Relaxed structures from a DFT study of these cases:
- (tert-butylimido)tris(dimethylamido)tantalum adsorbed on methylated amorphous SiO2 (a model of SiOCH), with 2.8 Si-CH3 and 1.4 OH per nm²
- the reaction O-H* + Ta(NtBu)(NMe2)3 → O-Ta(NtBu)(NMe2)2* + HNMe2 (Ta(NtBu)(NMe2)3 = (tert-butylimido)tris(dimethylamido)tantalum) on methylated amorphous SiO2 (a model of SiOCH), with 2.8 Si-CH3 and 1.4 OH per nm²
- the reaction O-H* + Ta(NtBu)(NMe2)3 → O-Ta(NHtBu)(NMe2)3* (Ta(NtBu)(NMe2)3 = (tert-butylimido)tris(dimethylamido)tantalum) on methylated amorphous SiO2 (a model of SiOCH), with 2.8 Si-CH3 and 1.4 OH per nm²

They can include metastable forms and reference structures, such as a clean host or a free molecule. Learned potentials proposed many of the starting structures, and made any amorphous part.

A slab (C14H47N4O56Si29Ta), relaxed in r2SCAN+rVV10 with the first 34 atoms held:
151
Lattice="12.0481 0 0 -0.1842 12.0409 0 0 0 35" pbc="T T F"
H 6.495 8.504 6
H 1.397 2.37 6.221
H 5.891 4.253 6.189
H 11.44 11.547 6.236
O 0.269 11.59 6.618
O 0.771 2.226 6.933
O 8.161 3.645 7.092
H 10.634 4.226 7.212
Si 6.606 3.958 7.436
Si 6.571 8.685 7.449
Si 0.771 0.764 7.654
O 7.192 10.182 7.744
H 2.94 4.14 7.884
Si 9.444 3.98 8.027
O 5.941 2.668 8.148
O 7.549 7.546 8.092
O 5.076 8.57 8.086
O 2.237 0.405 8.21
O 6.488 5.182 8.481
O 9.145 0.083 8.704
O 11.695 0.874 8.784
O 9.067 5.368 8.81
O 3.884 10.753 8.875
O 9.703 2.679 8.951
Si 7.654 6.183 8.968
Si 7.948 10.878 9
Si 3.326 0.06 9.346
Si 10.2 1.178 9.301
Si 4.285 9.267 9.312
O 8.806 9.659 9.647
O 2.968 8.441 9.835
O 6.863 11.426 10.101
O 5.329 9.28 10.562
O 2.308 11.819 10.685
Si 3.005 4.291 9.332
O 3.024 5.888 9.459
O 4.475 1.158 9.66
Si 5.366 2.511 9.671
O 4.369 3.732 9.994
O 1.781 3.609 10.158
O 7.317 6.455 10.52
Si 2.852 7.018 10.567
O 6.524 2.616 10.82
O 10.302 1.061 10.898
Si 9.194 9.496 11.22
O 1.401 6.781 11.256
O 10.656 10.065 11.517
O 11.714 3.194 11.591
O 4.128 7.031 11.582
Si 1.277 3.305 11.671
O 9.024 7.977 11.721
Si 7.08 11.477 11.713
O 9.027 3.15 11.846
Si 4.974 8.392 11.914
Si 10.427 2.274 11.967
Si 7.574 2.417 12.048
Si 7.692 7.084 11.951
Si 2.006 0.302 12.127
O 7.916 0.846 12.1
O 8.145 10.345 12.1
O 1.991 1.939 12.231
O 0.312 11.868 12.326
O 6.411 7.941 12.51
O 1.651 4.575 12.65
Si 1.139 6.131 12.721
O 5.831 11.286 12.724
Si 11.418 10.661 12.812
O 4 9.241 12.885
O 8.039 5.968 13.043
O 11.674 6.166 13.312
O 0.274 9.403 13.301
O 2.728 11.61 13.257
O 10.623 1.744 13.439
O 7.07 2.779 13.548
O 1.92 7.186 13.7
H 9.225 3.841 13.857
O 10.444 11.295 13.94
Si 3.365 10.283 13.953
Si 1.137 8.492 14.324
H 7.115 9.125 14.403
Si 5.968 11.252 14.384
Si 8.502 5.787 14.595
O 9.127 4.281 14.712
Si 10.391 0.691 14.768
H 8.263 10.405 14.763
O 6.316 0.708 14.935
Si 7.391 1.928 14.945
H 0.19 2.097 14.877
Si 11.321 6.481 14.908
O 2.277 9.497 14.88
C 7.247 10.061 14.947
O 4.524 10.76 14.949
O 8.852 1.222 15.024
O 9.732 6.799 14.988
O 11.825 1.422 15.426
H 2.836 2.559 15.369
H 6.202 5.589 15.411
O 0.082 7.847 15.372
H 2.3 0.879 15.492
H 0.914 4.861 15.685
C 7.09 6.143 15.715
H 6.856 7.208 15.659
H 11.319 4.204 15.853
H 10.096 9.841 15.924
C 11.93 5.099 15.96
H 7.115 9.86 16.012
H 11.759 10.419 16.003
C 2.695 1.719 16.069
H 3.693 1.422 16.421
H 6.106 3.468 16.368
C 7.011 2.869 16.48
C 10.782 10.48 16.485
N 10.315 11.883 16.535
H 7.826 3.514 16.798
H 7.312 5.906 16.756
H 11.937 5.383 17.012
H 8.308 11.31 16.966
N 1.82 2.075 17.171
H 1.995 11.195 17.153
H 6.816 2.135 17.267
H 2.595 4.035 17.323
C 9.111 11.919 17.386
H 8.945 0.899 17.498
Ta 0.113 1.079 17.538
H 10.886 10.087 17.498
H 1.344 9.763 17.95
C 2.389 3.154 17.95
C 1.646 10.807 18.116
H 9.962 4.379 18.296
H 3.344 2.853 18.407
H 9.356 11.529 18.379
N 11.266 2.082 18.689
H 1.707 3.45 18.745
N 0.557 11.604 18.65
H 2.51 10.808 18.795
H 8.592 2.408 19.128
H 11.501 4.759 19.084
C 10.511 4.329 19.239
C 10.632 2.876 19.707
H 11.8 10.061 19.841
C 0.099 11.102 19.924
C 9.234 2.324 20.006
H 9.985 4.931 19.984
H 9.29 1.273 20.295
H 11.323 11.71 20.295
H 0.905 11.113 20.671
H 8.772 2.883 20.823
H 0.442 3.193 20.783
C 11.484 2.82 20.982
H 11.568 1.794 21.341
H 11.037 3.429 21.771

A slab (C14H47N4O56Si29Ta), relaxed in r2SCAN+rVV10 with the first 34 atoms held:
151
Lattice="12.0481 0 0 -0.1842 12.0409 0 0 0 35" pbc="T T F"
H 6.495 8.504 6
H 1.397 2.37 6.221
H 5.891 4.253 6.189
H 11.44 11.547 6.236
O 0.269 11.59 6.618
O 0.771 2.226 6.933
O 8.161 3.645 7.092
H 10.634 4.226 7.212
Si 6.606 3.958 7.436
Si 6.571 8.685 7.449
Si 0.771 0.764 7.654
O 7.192 10.182 7.744
H 2.94 4.14 7.884
Si 9.444 3.98 8.027
O 5.941 2.668 8.148
O 7.549 7.546 8.092
O 5.076 8.57 8.086
O 2.237 0.405 8.21
O 6.488 5.182 8.481
O 9.145 0.083 8.704
O 11.695 0.874 8.784
O 9.067 5.368 8.81
O 3.884 10.753 8.875
O 9.703 2.679 8.951
Si 7.654 6.183 8.968
Si 7.948 10.878 9
Si 3.326 0.06 9.346
Si 10.2 1.178 9.301
Si 4.285 9.267 9.312
O 8.806 9.659 9.647
O 2.968 8.441 9.835
O 6.863 11.426 10.101
O 5.329 9.28 10.562
O 2.308 11.819 10.685
Si 3.013 4.297 9.328
O 3.006 5.891 9.471
O 4.473 1.163 9.661
Si 5.364 2.514 9.669
O 4.38 3.744 9.991
O 1.794 3.589 10.132
O 7.313 6.46 10.519
Si 2.844 7.025 10.579
O 6.531 2.621 10.812
O 10.322 1.09 10.905
Si 9.205 9.482 11.212
O 1.396 6.804 11.28
O 11.72 3.268 11.535
O 10.678 10.044 11.478
Si 1.292 3.32 11.65
O 4.131 7.03 11.581
O 9.023 7.969 11.72
Si 7.092 11.463 11.714
Si 10.46 2.341 11.924
O 9.03 3.156 11.868
Si 4.968 8.397 11.917
Si 7.57 2.41 12.041
Si 7.681 7.088 11.956
Si 2.01 0.297 12.134
O 7.926 0.843 12.078
O 8.177 10.349 12.096
O 1.958 1.933 12.202
O 0.326 11.825 12.357
O 6.408 7.957 12.515
O 1.691 4.585 12.613
Si 1.157 6.13 12.745
O 5.862 11.246 12.738
Si 11.422 10.611 12.795
O 3.971 9.247 12.861
O 8.017 5.964 13.042
O 0.227 9.344 13.311
O 2.764 11.636 13.254
O 10.753 1.834 13.417
O 11.707 6.112 13.37
O 7.06 2.762 13.541
O 1.928 7.19 13.723
H 9.222 3.868 13.767
Si 3.355 10.285 13.948
O 10.379 11.259 13.876
Si 1.125 8.483 14.352
Si 5.975 11.221 14.402
Si 10.318 0.711 14.501
O 9.168 4.264 14.647
Si 8.514 5.765 14.583
H 2.218 3.041 14.666
H 3.981 2.987 14.731
H 7.092 9.097 14.684
H 8.291 10.381 14.742
O 6.24 0.704 14.913
O 8.788 1.068 14.881
Si 7.359 1.875 14.917
O 2.245 9.527 14.862
O 4.539 10.693 14.946
Si 11.318 6.463 14.953
O 9.728 6.793 14.967
C 7.284 10.108 15.045
C 3.085 3.325 15.275
H 3.113 4.412 15.35
O 0.081 7.832 15.403
H 6.267 5.41 15.48
H 11.541 4.13 15.67
C 7.12 6.039 15.74
H 6.798 7.081 15.692
O 11.281 0.771 15.8
H 2.169 0.881 15.962
H 3.947 0.921 16.016
C 11.844 5.098 16.071
H 7.233 10.098 16.137
H 0.882 5.103 16.2
H 4.354 6.568 16.224
H 2.624 6.913 16.306
H 11.241 1.543 16.37
C 3.037 1.272 16.513
C 7.116 2.77 16.499
H 6.146 3.273 16.524
N 3.005 2.726 16.588
H 7.899 3.486 16.728
H 3.794 8.187 16.691
H 7.4 5.83 16.774
C 3.589 7.117 16.773
H 11.404 5.214 17.064
H 7.096 2.009 17.284
H 3.02 0.821 17.512
H 0.764 1.469 18.136
H 11.385 2.527 18.232
C 3.554 6.667 18.236
N 3.308 5.254 18.284
Ta 2.926 3.522 18.401
H 5.699 6.432 18.398
H 1.468 7.184 18.508
C 0.235 2.18 18.777
C 4.899 6.973 18.905
H 5.12 8.042 18.862
H 2.59 8.496 18.913
C 2.432 7.415 18.966
N 1.075 3.296 19.146
H 11.512 4.627 19.47
N 4.281 2.68 19.605
H 5.721 4.196 19.648
H 11.921 1.629 19.657
H 4.771 0.63 19.822
H 3.036 0.992 19.843
H 6.38 2.555 19.797
C 0.361 4.24 19.979
H 4.881 6.662 19.952
H 2.4 7.12 20.016
C 5.542 3.211 20.077
C 4.02 1.363 20.151
H 0.998 5.086 20.231
H 0.025 3.771 20.915
H 5.553 3.301 21.173
H 4.027 1.377 21.25

A slab (C14H47N4O56Si29Ta), relaxed in r2SCAN+rVV10 with the first 34 atoms held:
151
Lattice="12.0481 0 0 -0.1842 12.0409 0 0 0 35" pbc="T T F"
H 6.495 8.504 6
H 1.397 2.37 6.221
H 5.891 4.253 6.189
H 11.44 11.547 6.236
O 0.269 11.59 6.618
O 0.771 2.226 6.933
O 8.161 3.645 7.092
H 10.634 4.226 7.212
Si 6.606 3.958 7.436
Si 6.571 8.685 7.449
Si 0.771 0.764 7.654
O 7.192 10.182 7.744
H 2.94 4.14 7.884
Si 9.444 3.98 8.027
O 5.941 2.668 8.148
O 7.549 7.546 8.092
O 5.076 8.57 8.086
O 2.237 0.405 8.21
O 6.488 5.182 8.481
O 9.145 0.083 8.704
O 11.695 0.874 8.784
O 9.067 5.368 8.81
O 3.884 10.753 8.875
O 9.703 2.679 8.951
Si 7.654 6.183 8.968
Si 7.948 10.878 9
Si 3.326 0.06 9.346
Si 10.2 1.178 9.301
Si 4.285 9.267 9.312
O 8.806 9.659 9.647
O 2.968 8.441 9.835
O 6.863 11.426 10.101
O 5.329 9.28 10.562
O 2.308 11.819 10.685
Si 3.016 4.297 9.329
O 3.016 5.892 9.461
O 4.473 1.164 9.662
Si 5.366 2.514 9.67
O 4.384 3.746 9.99
O 1.803 3.596 10.146
O 7.305 6.463 10.516
Si 2.85 7.021 10.573
O 6.531 2.626 10.814
O 10.323 1.09 10.903
Si 9.198 9.484 11.216
O 1.404 6.788 11.275
O 11.724 3.265 11.527
O 10.67 10.037 11.498
O 4.134 7.029 11.579
Si 1.294 3.313 11.66
O 9.017 7.968 11.719
Si 7.091 11.47 11.714
Si 10.461 2.341 11.92
O 9.033 3.163 11.86
Si 4.968 8.397 11.915
Si 7.577 2.412 12.038
Si 7.674 7.091 11.951
Si 2 0.293 12.131
O 7.935 0.848 12.059
O 8.164 10.346 12.099
O 1.962 1.927 12.211
O 0.312 11.831 12.336
O 6.406 7.961 12.517
O 1.686 4.572 12.637
Si 1.156 6.118 12.737
O 5.859 11.277 12.744
Si 11.421 10.618 12.806
O 3.975 9.246 12.864
O 8.003 5.964 13.036
O 11.695 6.123 13.339
O 0.252 9.36 13.315
O 2.733 11.613 13.26
O 10.75 1.842 13.41
O 7.073 2.752 13.543
O 1.929 7.173 13.721
H 9.22 3.879 13.754
O 10.401 11.263 13.904
Si 3.35 10.274 13.951
Si 1.132 8.47 14.344
Si 5.962 11.25 14.408
Si 10.343 0.737 14.522
O 9.162 4.275 14.633
Si 8.501 5.77 14.575
H 7.088 9.122 14.664
O 8.775 1.004 14.835
H 8.277 10.415 14.764
O 6.221 0.726 14.944
Si 7.384 1.858 14.913
Si 11.304 6.457 14.922
O 2.265 9.489 14.88
O 4.527 10.711 14.944
O 9.717 6.8 14.956
C 7.267 10.127 15.048
H 6.237 5.456 15.445
O 0.078 7.816 15.385
H 11.458 4.123 15.697
C 7.102 6.055 15.729
H 6.81 7.107 15.686
H 2.897 0.883 15.826
O 11.27 1.002 15.793
C 11.832 5.09 16.033
H 0.875 5.053 16.081
H 7.197 10.096 16.139
H 10.965 10.051 16.358
H 1.465 1.685 16.464
C 7.24 2.764 16.503
H 11.366 0.384 16.602
H 6.319 3.345 16.554
C 2.493 1.403 16.704
H 8.088 3.414 16.699
H 3.084 2.319 16.847
H 7.364 5.825 16.763
H 0.597 10.179 16.905
H 11.465 5.269 17.047
C 11.605 10.196 17.238
H 7.191 2.004 17.288
H 4.113 11.561 17.283
H 9.232 11.383 17.501
H 11.964 2.649 17.782
N 2.556 0.543 17.881
H 11.445 9.342 17.907
N 11.306 11.469 17.893
C 3.918 0.101 18.131
H 4.587 0.964 18.263
C 9.919 11.501 18.352
H 9.884 0.414 18.834
C 11.874 3.001 18.815
H 10.831 3.321 18.948
H 0.467 3.885 18.928
Ta 0.94 0.304 19.002
H 3.77 11.533 19.031
H 9.706 10.694 19.064
N 0.173 1.958 19.766
H 0.924 8.667 20.063
H 3.254 9.546 20.431
N 1.227 11.311 20.366
C 0.63 9.061 21.038
H 11.616 9.312 21.002
C 0.008 2.392 21.137
H 11.012 2.665 21.338
H 0.624 3.277 21.35
C 2.946 9.952 21.397
C 1.455 10.311 21.369
H 3.544 10.841 21.606
H 0.298 1.594 21.818
H 0.78 8.281 21.789
H 3.151 9.205 22.167
C 1.033 10.864 22.735
H -0.026 11.126 22.724
H 1.609 11.761 22.972
H 1.201 10.126 23.522

A slab (C14H47N4O56Si29Ta), relaxed in r2SCAN+rVV10 with the first 34 atoms held:
151
Lattice="12.0481 0 0 -0.1842 12.0409 0 0 0 35" pbc="T T F"
H 6.495 8.504 6
H 1.397 2.37 6.221
H 5.891 4.253 6.189
H 11.44 11.547 6.236
O 0.269 11.59 6.618
O 0.771 2.226 6.933
O 8.161 3.645 7.092
H 10.634 4.226 7.212
Si 6.606 3.958 7.436
Si 6.571 8.685 7.449
Si 0.771 0.764 7.654
O 7.192 10.182 7.744
H 2.94 4.14 7.884
Si 9.444 3.98 8.027
O 5.941 2.668 8.148
O 7.549 7.546 8.092
O 5.076 8.57 8.086
O 2.237 0.405 8.21
O 6.488 5.182 8.481
O 9.145 0.083 8.704
O 11.695 0.874 8.784
O 9.067 5.368 8.81
O 3.884 10.753 8.875
O 9.703 2.679 8.951
Si 7.654 6.183 8.968
Si 7.948 10.878 9
Si 3.326 0.06 9.346
Si 10.2 1.178 9.301
Si 4.285 9.267 9.312
O 8.806 9.659 9.647
O 2.968 8.441 9.835
O 6.863 11.426 10.101
O 5.329 9.28 10.562
O 2.308 11.819 10.685
Si 3.014 4.297 9.331
O 3.009 5.892 9.463
O 4.473 1.164 9.663
Si 5.367 2.515 9.669
O 4.383 3.745 9.99
O 1.803 3.599 10.156
O 7.305 6.469 10.514
Si 2.849 7.021 10.577
O 6.542 2.632 10.8
O 10.322 1.085 10.905
Si 9.198 9.489 11.217
O 1.406 6.788 11.285
O 11.732 3.244 11.55
O 10.664 10.058 11.501
O 4.138 7.025 11.576
Si 1.302 3.312 11.672
O 9.022 7.972 11.721
Si 7.086 11.468 11.715
Si 10.469 2.321 11.942
O 9.045 3.15 11.88
Si 7.676 7.094 11.949
Si 4.971 8.394 11.913
Si 7.578 2.415 12.033
Si 2.009 0.297 12.13
O 7.925 0.848 12.06
O 8.164 10.349 12.101
O 1.986 1.932 12.222
O 0.313 11.856 12.337
O 6.41 7.965 12.517
O 1.68 4.574 12.65
Si 1.148 6.12 12.748
O 5.854 11.265 12.742
Si 11.428 10.635 12.801
O 3.974 9.235 12.863
O 7.995 5.956 13.024
O 2.741 11.603 13.249
O 11.685 6.129 13.345
O 0.286 9.38 13.27
O 10.763 1.817 13.435
O 7.052 2.767 13.525
O 1.918 7.172 13.736
H 9.219 3.889 13.775
Si 3.357 10.268 13.948
O 10.43 11.265 13.93
Si 1.128 8.488 14.327
Si 5.96 11.251 14.407
Si 10.312 0.726 14.552
Si 8.481 5.783 14.57
O 9.149 4.292 14.65
H 7.081 9.133 14.717
H 8.281 10.417 14.735
O 8.742 1.02 14.816
O 6.192 0.736 14.919
Si 7.349 1.873 14.897
Si 11.273 6.502 14.916
O 9.685 6.835 14.929
O 2.267 9.489 14.878
O 4.531 10.698 14.947
C 7.278 10.151 15.056
H 6.2 5.512 15.414
O 0.036 7.877 15.353
H 2.557 0.55 15.526
C 7.079 6.081 15.718
H 6.817 7.141 15.698
H 11.415 4.202 15.784
O 11.039 0.955 15.952
H 1.528 2.691 16.015
H 0.839 5.139 16.118
C 11.795 5.18 16.077
H 7.243 10.162 16.149
H 11.972 0.824 16.263
H 6.241 3.4 16.444
C 7.153 2.802 16.465
C 2.553 0.321 16.599
H 7.998 3.442 16.698
H 7.327 5.82 16.748
H 2.287 11.276 16.701
H 10.615 9.401 16.837
H 3.531 0.634 16.992
C 1.532 2.434 17.084
H 11.437 5.397 17.086
N 1.445 0.993 17.266
H 7.044 2.064 17.261
H 2.458 2.842 17.514
H 0.683 2.923 17.558
H 0.737 8.511 17.642
H 9.98 10.886 17.566
H 10.202 2.884 17.804
C 10.538 9.973 17.77
H 8.94 0.751 18.167
N 11.857 10.296 18.289
H 9.966 9.368 18.489
C 0.59 9.099 18.554
Ta 0.623 0.052 18.873
C 10.115 3.098 18.872
H 9.197 3.665 19.047
H 1.575 9.35 18.958
H 3.119 11.133 19.069
C 8.899 0.939 19.242
H 10.966 3.712 19.176
H 0.089 8.454 19.291
N 11.313 1.064 19.397
H 7.962 1.452 19.475
C 10.104 1.787 19.667
H 8.728 12.021 19.764
C 3.025 11.443 20.116
H 4.005 0.134 20.307
N 1.714 12.006 20.386
H 3.223 10.56 20.74
C 10.023 2.089 21.168
H 9.112 2.644 21.404
H 10.884 2.684 21.478
C 1.784 0.447 21.747
H 10.022 1.159 21.739
H 0.793 0.864 21.911
H 2.532 1.225 21.957
H 1.763 11.675 22.467

A slab (C14H47N4O56Si29Ta), relaxed in r2SCAN+rVV10 with the first 34 atoms held:
151
Lattice="12.0481 0 0 -0.1842 12.0409 0 0 0 35" pbc="T T F"
H 6.495 8.504 6
H 1.397 2.37 6.221
H 5.891 4.253 6.189
H 11.44 11.547 6.236
O 0.269 11.59 6.618
O 0.771 2.226 6.933
O 8.161 3.645 7.092
H 10.634 4.226 7.212
Si 6.606 3.958 7.436
Si 6.571 8.685 7.449
Si 0.771 0.764 7.654
O 7.192 10.182 7.744
H 2.94 4.14 7.884
Si 9.444 3.98 8.027
O 5.941 2.668 8.148
O 7.549 7.546 8.092
O 5.076 8.57 8.086
O 2.237 0.405 8.21
O 6.488 5.182 8.481
O 9.145 0.083 8.704
O 11.695 0.874 8.784
O 9.067 5.368 8.81
O 3.884 10.753 8.875
O 9.703 2.679 8.951
Si 7.654 6.183 8.968
Si 7.948 10.878 9
Si 3.326 0.06 9.346
Si 10.2 1.178 9.301
Si 4.285 9.267 9.312
O 8.806 9.659 9.647
O 2.968 8.441 9.835
O 6.863 11.426 10.101
O 5.329 9.28 10.562
O 2.308 11.819 10.685
Si 3.005 4.291 9.332
O 3.025 5.888 9.459
O 4.475 1.158 9.659
Si 5.366 2.511 9.671
O 4.369 3.731 9.994
O 1.78 3.61 10.157
O 7.318 6.454 10.521
Si 2.851 7.019 10.567
O 6.523 2.615 10.82
O 10.301 1.061 10.897
Si 9.193 9.495 11.22
O 1.399 6.782 11.253
O 10.656 10.064 11.515
O 11.713 3.195 11.59
O 4.127 7.031 11.582
Si 1.276 3.307 11.67
O 9.023 7.977 11.722
Si 7.08 11.477 11.713
O 9.026 3.151 11.841
Si 4.973 8.393 11.914
Si 10.425 2.276 11.965
Si 7.574 2.417 12.047
Si 7.691 7.083 11.953
Si 2.006 0.303 12.127
O 7.916 0.846 12.1
O 8.146 10.345 12.1
O 1.99 1.941 12.23
O 0.31 11.871 12.324
O 6.409 7.94 12.51
O 1.649 4.578 12.648
Si 1.136 6.134 12.719
O 5.831 11.284 12.723
Si 11.417 10.663 12.809
O 3.997 9.244 12.882
O 8.04 5.969 13.048
O 11.671 6.169 13.309
O 0.277 9.407 13.298
O 2.725 11.613 13.259
O 10.617 1.748 13.438
O 7.072 2.78 13.548
O 1.918 7.188 13.698
H 9.232 3.837 13.867
O 10.441 11.297 13.936
Si 3.364 10.285 13.952
Si 1.137 8.496 14.322
H 7.117 9.122 14.398
Si 5.969 11.249 14.383
Si 8.505 5.787 14.599
O 9.13 4.281 14.719
Si 10.391 0.693 14.764
H 8.264 10.4 14.766
O 6.32 0.704 14.933
Si 7.39 1.928 14.945
H 0.196 2.091 14.865
Si 11.325 6.482 14.907
O 2.276 9.499 14.88
C 7.247 10.056 14.945
O 4.525 10.759 14.948
O 8.854 1.227 15.03
O 9.736 6.797 14.993
O 11.834 1.414 15.414
H 2.88 2.49 15.389
H 6.208 5.586 15.429
O 0.081 7.852 15.368
H 2.304 0.828 15.559
H 0.903 4.814 15.615
C 7.098 6.142 15.725
H 6.862 7.207 15.669
H 11.304 4.229 15.926
H 10.151 9.842 15.923
C 11.952 5.105 15.955
H 7.11 9.851 16.009
H 11.8 10.458 16.005
C 2.701 1.681 16.117
H 6.076 3.451 16.348
H 3.682 1.378 16.51
C 6.991 2.87 16.474
C 10.82 10.497 16.485
N 10.32 11.889 16.532
H 7.789 3.533 16.795
H 7.328 5.907 16.765
H 0.003 5.425 16.992
H 8.334 11.254 16.971
N 1.801 2.099 17.177
H 1.937 11.196 17.245
H 6.799 2.14 17.265
H 2.628 4.041 17.262
C 9.116 11.896 17.383
H 8.915 0.864 17.478
Ta 0.082 1.122 17.539
H 10.931 10.109 17.499
C 2.363 3.202 17.925
H 9.738 4.317 18.114
H 1.291 9.811 18.124
C 1.59 10.864 18.229
H 3.283 2.902 18.449
H 9.372 11.528 18.381
N 11.202 2.159 18.634
H 1.649 3.563 18.664
N 0.499 11.686 18.718
H 11.213 4.881 18.911
H 2.454 10.907 18.906
H 8.509 2.298 19.093
C 10.265 4.366 19.069
C 10.513 2.955 19.614
H 9.668 4.951 19.773
C 9.167 2.308 19.962
H 11.727 10.211 19.984
C 0.037 11.251 20.015
H 9.311 1.279 20.3
H 11.269 11.885 20.356
H 0.301 3.477 20.648
H 8.672 2.868 20.758
H 0.844 11.292 20.761
C 11.377 3.04 20.88
H 11.543 2.046 21.296
H 10.89 3.658 21.638

A slab (C14H47N4O56Si29Ta), relaxed in r2SCAN+rVV10 with the first 34 atoms held:
151
Lattice="12.0481 0 0 -0.1842 12.0409 0 0 0 35" pbc="T T F"
H 6.495 8.504 6
H 1.397 2.37 6.221
H 5.891 4.253 6.189
H 11.44 11.547 6.236
O 0.269 11.59 6.618
O 0.771 2.226 6.933
O 8.161 3.645 7.092
H 10.634 4.226 7.212
Si 6.606 3.958 7.436
Si 6.571 8.685 7.449
Si 0.771 0.764 7.654
O 7.192 10.182 7.744
H 2.94 4.14 7.884
Si 9.444 3.98 8.027
O 5.941 2.668 8.148
O 7.549 7.546 8.092
O 5.076 8.57 8.086
O 2.237 0.405 8.21
O 6.488 5.182 8.481
O 9.145 0.083 8.704
O 11.695 0.874 8.784
O 9.067 5.368 8.81
O 3.884 10.753 8.875
O 9.703 2.679 8.951
Si 7.654 6.183 8.968
Si 7.948 10.878 9
Si 3.326 0.06 9.346
Si 10.2 1.178 9.301
Si 4.285 9.267 9.312
O 8.806 9.659 9.647
O 2.968 8.441 9.835
O 6.863 11.426 10.101
O 5.329 9.28 10.562
O 2.308 11.819 10.685
Si 3.01 4.295 9.329
O 2.995 5.888 9.477
O 4.473 1.163 9.663
Si 5.365 2.516 9.67
O 4.379 3.744 9.991
O 1.793 3.579 10.131
O 7.312 6.462 10.518
Si 2.842 7.026 10.583
O 6.534 2.627 10.81
O 10.323 1.085 10.904
Si 9.204 9.483 11.212
O 1.397 6.813 11.292
O 11.722 3.259 11.542
O 10.679 10.041 11.474
O 4.133 7.03 11.581
Si 1.293 3.316 11.651
O 9.022 7.97 11.721
Si 7.091 11.463 11.714
Si 10.465 2.328 11.932
O 9.037 3.148 11.879
Si 4.968 8.398 11.917
Si 7.571 2.411 12.042
Si 7.679 7.089 11.956
Si 2.013 0.298 12.133
O 7.923 0.844 12.07
O 8.181 10.354 12.097
O 1.961 1.932 12.21
O 0.33 11.822 12.356
O 6.408 7.961 12.516
O 1.694 4.585 12.607
O 5.863 11.246 12.741
Si 1.16 6.128 12.752
Si 11.431 10.601 12.787
O 3.97 9.246 12.862
O 8.013 5.965 13.041
O 0.246 9.336 13.291
O 2.762 11.636 13.257
O 10.767 1.807 13.418
O 11.711 6.11 13.378
O 7.054 2.76 13.54
H 9.225 3.876 13.742
O 1.937 7.18 13.736
Si 3.356 10.284 13.948
O 10.409 11.242 13.892
Si 1.13 8.477 14.349
Si 5.973 11.225 14.406
Si 10.307 0.7 14.508
O 9.172 4.26 14.627
Si 8.515 5.758 14.581
H 4.092 3.208 14.711
H 2.33 3.288 14.675
H 7.077 9.097 14.695
H 8.284 10.374 14.739
O 8.771 1.039 14.844
O 6.23 0.709 14.915
Si 7.36 1.872 14.914
O 2.24 9.532 14.863
O 4.535 10.696 14.949
Si 11.316 6.463 14.961
O 9.725 6.79 14.966
C 7.278 10.109 15.051
C 3.209 3.532 15.283
H 3.253 4.614 15.408
O 0.073 7.844 15.396
H 6.259 5.411 15.471
C 7.121 6.023 15.742
H 6.814 7.071 15.714
H 11.474 4.147 15.792
O 11.131 0.874 15.89
H 2.24 1.09 15.869
H 4.012 1.077 15.875
H 11.981 0.438 15.976
H 0.893 5.081 16.15
C 11.85 5.123 16.1
H 7.234 10.103 16.143
H 4.362 6.755 16.273
C 3.132 1.431 16.423
C 7.163 2.759 16.504
H 2.629 7.043 16.463
N 3.139 2.874 16.57
H 6.201 3.275 16.562
H 7.967 3.457 16.717
H 7.399 5.79 16.77
H 3.783 8.339 16.828
C 3.613 7.261 16.883
H 11.496 5.323 17.115
H 7.157 1.99 17.281
H 3.133 0.926 17.395
H 1 1.518 18.209
H 11.582 2.49 18.273
N 3.446 5.345 18.347
C 3.671 6.762 18.33
Ta 3.061 3.612 18.416
H 5.826 6.568 18.358
H 1.597 7.24 18.738
C 0.435 2.213 18.837
C 5.046 7.069 18.933
H 5.244 8.144 18.923
C 2.583 7.468 19.148
H 2.725 8.552 19.127
N 1.23 3.376 19.181
H 11.62 4.646 19.505
N 4.419 2.711 19.573
H 5.889 4.194 19.626
H 0.116 1.664 19.735
H 6.516 2.54 19.748
H 4.857 0.644 19.753
H 3.133 1.053 19.79
C 5.693 3.208 20.043
C 0.487 4.3 20.01
H 5.094 6.715 19.964
C 4.128 1.391 20.099
H 1.095 5.171 20.248
H 2.614 7.134 20.187
H 0.177 3.826 20.952
H 5.714 3.284 21.14
H 4.14 1.385 21.198
